Relaxed surfaces of Sc7Ir8Cu15O30 (C2/m)

Miller indices refer to the conventional cell with roughly a = 17.2 Å, b = 9.5 Å, c = 9.3 Å, beta = 100.6°. A slab's termination, or an adsorbate's site, needn't be the most stable one. Unless it was free, the lattice is the bulk crystal's, which may come from another functional.

A (20-1) slab (30 Cu, 16 Ir, 60 O and 14 Sc atoms), relaxed in r2SCAN with the first 45 atoms held:
120
Lattice="9.4576 0 0 -4.7288 11.6318 0 0 0 28.1785" pbc="T T F"
O 3.082 1.317 11.933
O 6.376 1.317 11.933
O 0 1.288 12.037
Cu 0 3.138 12.09
Cu 2.971 3.138 12.09
Cu 6.487 3.138 12.09
O 0 4.989 12.143
O 3.082 4.96 12.247
O 6.376 4.96 12.247
Sc 4.729 0.184 12.635
Ir 1.585 0.184 12.795
Ir 7.872 0.184 12.795
O -1.636 7.026 13.232
O 1.636 7.026 13.232
Cu -1.697 8.862 13.31
Cu 1.697 8.862 13.31
O 4.729 7.043 13.403
Cu 4.729 8.871 13.468
O -1.557 10.674 13.518
O 1.557 10.674 13.518
O 4.729 10.697 13.528
Sc 0 5.943 14.049
Ir 3.156 5.901 14.089
Ir 6.302 5.901 14.089
O 4.729 1.094 14.541
O 1.575 1.157 14.64
O 7.882 1.157 14.64
Cu 4.729 2.932 14.632
Cu 1.613 2.978 14.729
Cu 7.844 2.978 14.729
O -1.59 4.804 14.877
O 1.59 4.804 14.877
O 4.729 4.766 14.858
Sc 0 0 15.41
Sc 3.149 0 15.41
Sc 6.308 0 15.41
O 3.139 6.828 15.942
O 6.318 6.828 15.942
O 0 6.866 15.961
Cu -3.116 8.654 16.09
Cu 3.116 8.654 16.09
Cu 0 8.7 16.188
O -3.153 10.475 16.18
O 3.153 10.475 16.18
O 0 10.538 16.278
Ir 3.264 10.687 7.738
O 4.81 7.29 7.956
O 1.548 7.406 8.041
O -1.55 7.394 8.072
Cu 5.144 9.081 8.098
O 5.016 10.915 8.124
Cu 1.306 9.202 8.335
Cu -1.546 9.19 8.426
O 1.608 11.06 8.401
O -1.65 10.958 8.49
Sc 0.018 6.414 8.844
Sc 3.171 6.517 8.807
Sc 6.345 6.412 8.863
O 1.641 1.566 9.468
O 7.823 1.562 9.508
O -1.553 5.123 9.526
O 1.638 5.154 9.497
O 4.675 1.523 9.605
Cu 1.725 3.345 9.643
O 4.717 5.193 9.63
Cu 7.811 3.33 9.69
Cu 4.655 3.35 9.756
Ir 3.144 0.366 10.041
Sc 0.018 0.517 9.968
Ir 6.28 0.421 10.107
O 0.009 7.222 10.71
O 3.183 7.284 10.702
O 6.275 7.255 10.726
Cu 0.006 9.052 10.687
Cu -3.063 9.087 10.849
O -0.026 10.869 10.781
Cu 3.057 9.11 10.892
O -3.12 10.925 10.929
O 3.119 10.943 10.933
Ir -1.583 6.095 11.388
Ir 1.598 6.098 11.379
Sc 4.717 6.046 11.541
Ir -1.571 5.724 16.746
Ir 1.562 5.733 16.732
Sc 4.75 5.709 16.712
O 0.007 0.945 17.294
O 6.346 0.927 17.268
O 3.145 0.973 17.324
Cu -0.014 2.763 17.434
O -0.003 4.599 17.436
Cu 2.988 2.785 17.563
O 3.062 4.644 17.591
Cu 6.464 2.733 17.702
O 6.397 4.614 17.652
Ir -3.122 11.437 18.016
Ir 3.147 11.408 18.02
Sc -0.018 11.372 18.333
Cu 4.752 8.364 18.479
Cu -1.741 8.453 18.522
Cu 1.744 8.451 18.505
O 4.74 6.539 18.623
O -1.585 6.623 18.604
O 1.599 6.627 18.591
O 4.755 10.194 18.618
O 1.656 10.231 18.718
O -1.66 10.237 18.755
Sc 0.023 5.375 19.322
Ir 3.158 5.464 19.44
Ir 6.326 5.476 19.471
O 1.526 0.881 19.786
O 7.928 0.822 19.886
Cu 1.541 2.7 19.859
Cu 8.11 2.75 19.875
O 4.267 1.007 20.144
Cu 4.226 2.854 20.141
Ir 6.084 1.343 20.23
Sc 4.824 11.36 20.206
O -1.529 4.53 20.284
O 1.582 4.47 20.262
O 4.714 4.61 20.304

A (20-1) slab (30 Cu, 16 Ir, 60 O and 14 Sc atoms), relaxed in r2SCAN with the first 48 atoms held:
120
Lattice="9.4576 0 0 -4.7288 11.6318 0 0 0 28.9874" pbc="T T F"
O 3.082 1.317 11.973
O 6.376 1.317 11.973
O 0 1.288 12.078
Cu 0 3.138 12.13
Cu 2.971 3.138 12.13
Cu 6.487 3.138 12.13
O 0 4.989 12.183
O 3.082 4.96 12.287
O 6.376 4.96 12.287
Sc 4.729 0.184 12.676
Ir 1.585 0.184 12.835
Ir 7.872 0.184 12.835
O -1.636 7.026 13.272
O 1.636 7.026 13.272
O 4.729 7.043 13.443
Cu -1.697 8.862 13.351
Cu 1.697 8.862 13.351
Cu 4.729 8.871 13.508
O -1.557 10.674 13.559
O 1.557 10.674 13.559
O 4.729 10.697 13.568
Sc 0 5.943 14.089
Ir 3.156 5.901 14.13
Ir 6.302 5.901 14.13
O 4.729 1.094 14.582
O 1.575 1.157 14.68
O 7.882 1.157 14.68
Cu 4.729 2.932 14.672
Cu 1.613 2.978 14.77
Cu 7.844 2.978 14.77
O -1.59 4.804 14.917
O 1.59 4.804 14.917
O 4.729 4.766 14.898
Sc 0 0 15.45
Sc 3.149 0 15.45
Sc 6.308 0 15.45
O 3.139 6.828 15.983
O 6.318 6.828 15.983
O 0 6.866 16.002
Cu -3.116 8.654 16.13
Cu 3.116 8.654 16.13
Cu 0 8.7 16.228
O -3.153 10.475 16.22
O 3.153 10.475 16.22
O 0 10.538 16.318
Ir -1.573 5.731 16.77
Ir 1.573 5.731 16.77
Sc 4.729 5.688 16.811
Sc 4.729 0.211 8.002
O -1.65 7.291 8.038
O 1.65 7.291 8.038
Cu -1.581 9.084 8.388
Cu 1.581 9.084 8.388
O -1.64 10.898 8.368
O 1.64 10.898 8.368
Sc 0 6.493 8.864
Sc 2.989 6.266 9.074
Sc 6.468 6.266 9.074
O 1.582 1.472 9.394
O 7.876 1.472 9.394
O 4.729 1.58 9.466
O 4.729 5.264 9.544
O -1.468 5.067 9.582
O 1.468 5.067 9.582
Cu 1.564 3.246 9.684
Cu 7.894 3.246 9.684
Cu 4.729 3.413 9.683
Ir 3.119 0.369 10.125
Ir 6.338 0.369 10.125
Sc 0 0.554 10.198
O 0 7.223 10.752
O 3.195 7.258 10.794
O 6.262 7.258 10.794
Cu 0 9.055 10.76
O 0 10.874 10.822
Cu -3.036 9.076 10.956
Cu 3.036 9.076 10.956
O -3.125 10.899 10.951
O 3.125 10.899 10.951
Ir -1.582 6.087 11.437
Ir 1.582 6.087 11.437
Sc 4.729 6.063 11.709
O 3.185 0.95 17.315
O 6.273 0.95 17.315
O 0 1.001 17.306
Cu 0 2.841 17.501
Cu 2.984 2.759 17.552
Cu 6.473 2.759 17.552
O 3.071 4.612 17.599
O 6.386 4.612 17.599
O 0 4.686 17.556
Ir -3.165 11.454 18.072
Ir 3.165 11.454 18.072
Sc 0 11.382 18.207
O -1.618 6.598 18.593
O 1.618 6.598 18.593
O 4.729 6.678 18.63
Cu 4.729 8.536 18.551
Cu -1.744 8.436 18.749
Cu 1.744 8.436 18.749
O 4.729 10.366 18.657
O -1.734 10.276 18.938
O 1.734 10.276 18.938
Ir 3.166 5.459 19.421
Ir 6.291 5.459 19.421
O 1.841 0.784 19.815
O 7.616 0.784 19.815
Sc 0 5.535 19.769
Cu 1.79 2.597 19.893
Cu 7.668 2.597 19.893
O -1.698 4.365 20.179
O 1.698 4.365 20.179
O 4.729 4.49 20.198
Ir -1.245 11.628 20.537
Ir 1.245 11.628 20.537
Cu 4.729 2.746 20.727
O 0 6.876 21.072
Cu 0 8.599 21.169
O 0 10.371 21.322
O 4.729 1.181 21.643

A (11-1) slab (30 Cu, 16 Ir, 60 O and 14 Sc atoms), relaxed in r2SCAN with the first 44 atoms held:
120
Lattice="9.7527 0 0 -4.0937 11.8702 0 0 0 27.4161" pbc="T T F"
Ir 5.33 1.309 11.45
Cu 4.76 4.584 11.643
O 5.192 10.018 11.638
O 0.558 11.232 11.682
Sc 4.484 8.024 11.815
O 3.728 6.051 12.046
Cu 4.101 11.441 12.015
O -1.229 4.915 12.116
Sc 7.767 2.953 12.27
O 7.115 0.968 12.472
Cu 7.453 6.347 12.552
O -2.095 11.661 12.57
Ir -2.798 9.711 12.684
O 1.223 6.636 12.888
O 6.292 7.744 12.892
Cu 0.907 1.19 13.054
Sc 0.568 4.643 13.191
Cu 0.169 8.101 13.198
O 4.446 1.469 13.319
O -0.161 2.652 13.308
Ir -0.301 11.386 13.565
O -0.991 9.441 13.657
Cu 3.403 2.899 13.773
O 3.651 8.22 13.759
Ir 2.958 6.282 13.96
O 6.893 3.158 14.168
O 2.355 4.328 14.223
Cu 2.536 9.616 14.168
Sc 6.24 1.172 14.371
O 6.032 9.886 14.519
Cu 5.851 4.598 14.575
O 1.494 11.056 14.574
Ir 5.429 7.932 14.783
O 4.736 5.994 14.983
Cu 4.984 11.315 14.969
O -0.375 4.773 15.085
Ir 8.688 2.828 15.178
O 8.035 0.874 15.423
O -1.205 11.562 15.435
Cu -1.535 6.113 15.544
Sc -1.934 9.571 15.551
Cu 1.82 1.154 15.688
O 2.095 6.47 15.85
O -2.588 7.578 15.855
O 2.531 1.573 7.533
O 1.875 8.359 7.719
Ir -1.586 11.47 7.795
O -2.889 10.024 7.89
Cu 1.562 3.027 8.136
Cu -1.434 8.873 8.149
O 4.866 3.156 8.19
O 0.634 4.606 8.3
Sc 1.267 6.495 8.321
Cu 0.863 9.72 8.304
Ir 4.323 1.266 8.434
O 4.168 10.111 8.815
Cu 3.879 4.547 8.85
Ir 3.539 8.222 8.913
O -0.057 11.169 8.977
O 7.424 5.059 9.165
O 3.022 6.158 9.197
Sc 6.546 3.279 9.335
Cu 3.065 11.477 9.308
O 6.09 1.115 9.505
Cu 6.451 6.54 9.486
Ir 5.98 9.961 9.719
O 0.839 0.034 9.897
O 5.361 7.965 9.87
Sc -0.505 4.683 10.028
O 0.182 6.716 10.016
Cu -0.314 1.36 10.094
O 8.387 2.82 10.248
O 3.619 1.661 10.413
Cu -0.902 8.133 10.431
Sc -1.393 11.608 10.611
Cu 2.565 3.143 10.733
O 2.667 8.299 10.745
O -1.979 9.581 10.784
Ir 1.994 6.37 10.996
O 1.344 4.426 11.234
Cu 1.652 9.816 11.195
O 5.937 3.275 11.268
O 0.744 2.566 16.122
Ir 1.421 4.514 16.074
Cu 0.95 7.866 16.212
O 5.359 1.412 16.276
Sc 0.58 11.307 16.425
O -0.119 9.313 16.625
O 4.643 8.175 16.683
Cu 4.227 2.751 16.851
Sc 3.998 6.213 16.942
Cu 3.6 9.639 17.015
O 7.948 2.924 17.114
O 3.122 4.22 17.156
Ir 7.16 1.04 17.331
Cu 6.933 4.409 17.345
O 2.401 10.931 17.508
O 5.882 5.811 17.583
O -2.678 9.751 17.616
Ir 6.383 7.739 17.794
Cu 5.893 11.143 17.78
O 0.598 4.631 17.984
Sc 0.095 2.463 18.054
O 8.96 0.697 18.245
Cu -0.517 6.078 18.22
O -0.214 11.505 18.379
Sc -0.824 9.312 18.549
Cu 2.948 1.224 18.63
O 2.666 6.555 18.623
O -1.568 7.463 18.69
Ir 2.387 4.499 19.028
O 1.833 2.588 19.144
O 6.28 1.374 19.184
Cu 1.727 7.988 19.234
Cu 5.245 2.864 19.329
Sc 1.569 11.325 19.273
O 5.454 7.566 19.554
Ir 4.261 6.171 19.691
O 0.845 9.479 19.733
O 4.168 4.207 19.959

A (201) slab (30 Cu, 16 Ir, 60 O and 14 Sc atoms), relaxed in r2SCAN with the first 45 atoms held:
120
Lattice="9.4576 0 0 -4.7288 13.3105 0 0 0 26.5494" pbc="T T F"
O 1.59 0.747 11.42
O 7.868 0.747 11.42
O 3.093 3.465 11.43
O 6.365 3.465 11.43
O 4.729 6.051 11.437
O 0 8.806 11.405
O 4.729 11.317 11.425
O -1.647 11.424 11.447
O 1.647 11.424 11.447
O 4.729 0.731 11.46
O 0 3.296 11.459
O -1.557 6.044 11.461
O 1.557 6.044 11.461
O 3.153 8.712 11.474
O 6.304 8.712 11.474
Cu 0 8.843 13.245
Cu 4.729 0.632 13.304
Cu 1.613 0.727 13.252
Cu 7.844 0.727 13.252
Cu 0 3.357 13.287
Cu 3.032 3.514 13.267
Cu 6.426 3.514 13.267
Cu -1.697 5.962 13.283
Cu 1.697 5.962 13.283
Cu 4.729 6.119 13.263
Cu 3.116 8.749 13.297
Cu 6.342 8.749 13.297
Cu -1.758 11.393 13.275
Cu 1.758 11.393 13.275
Cu 4.729 11.393 13.275
O 4.729 0.67 15.144
O 1.575 0.764 15.075
O 7.882 0.764 15.075
O 0 3.425 15.112
O 3.172 3.432 15.089
O 6.286 3.432 15.089
O -1.636 6.011 15.12
O 1.636 6.011 15.12
O 4.729 6.18 15.09
O 0 8.745 15.09
O 3.139 8.728 15.129
O 6.318 8.728 15.129
O -1.647 11.363 15.102
O 1.647 11.363 15.102
O 4.729 11.469 15.124
Cu 3.492 8.057 5.949
Cu 5.966 8.057 5.949
Cu -2.258 6.799 7.526
Cu 2.258 6.799 7.526
Cu 0 7.642 7.515
Cu -1.99 9.131 7.508
Cu 1.99 9.131 7.508
Cu 4.729 9.281 7.515
Cu 4.729 6.841 7.71
O 4.729 4.486 9.347
O 3.196 6.92 9.256
O 6.262 6.92 9.256
O -1.582 9.69 9.28
O 1.582 9.69 9.28
O 4.729 9.72 9.323
O 3.095 1.643 9.397
O 6.363 1.643 9.397
O 0 1.722 9.404
O 1.68 4.286 9.367
O 7.777 4.286 9.367
O 0 6.941 9.353
O -3.053 12.256 9.388
O 3.053 12.256 9.388
O 0 12.484 9.386
Sc 4.729 2.589 10.198
Sc 4.729 13.151 10.166
Sc 0 5.055 10.276
Sc 0 10.656 10.252
Ir 1.578 2.526 10.375
Ir 7.88 2.526 10.375
Ir 3.144 5.214 10.393
Ir 6.313 5.214 10.393
Sc -1.566 7.854 10.407
Sc 1.566 7.854 10.407
Sc 4.729 7.891 10.435
Ir -3.142 10.515 10.381
Ir 3.142 10.515 10.381
Ir -1.575 13.212 10.394
Ir 1.575 13.212 10.394
Sc 3.157 1.626 16.129
Sc 6.301 1.626 16.129
Sc 0 1.593 16.172
Ir 1.589 4.265 16.162
Ir 7.869 4.265 16.162
Ir 3.152 6.954 16.167
Ir 6.305 6.954 16.167
Ir -1.578 9.576 16.158
Ir 1.578 9.576 16.158
Ir -3.151 12.27 16.169
Ir 3.151 12.27 16.169
Sc 4.729 4.403 16.305
Sc 0 6.932 16.339
Sc 0 12.13 16.273
Sc 4.729 9.634 16.39
O 0 5.027 17.131
O 4.729 7.753 17.145
O 1.59 2.52 17.236
O 4.729 2.517 17.211
O 7.868 2.52 17.236
O 3.05 5.213 17.164
O 6.408 5.213 17.164
O -1.642 7.835 17.16
O 1.642 7.835 17.16
O 0 10.309 17.159
O -3.055 10.529 17.166
O 3.055 10.529 17.166
O -1.585 13.096 17.254
O 1.585 13.096 17.254
O 4.729 13.064 17.251
Cu 4.729 1.649 18.883
Cu 2.589 0.315 18.968
Cu 6.868 0.315 18.968
Cu 0 0.237 19.115
Cu 1.219 2.256 19.072
Cu 8.238 2.256 19.072
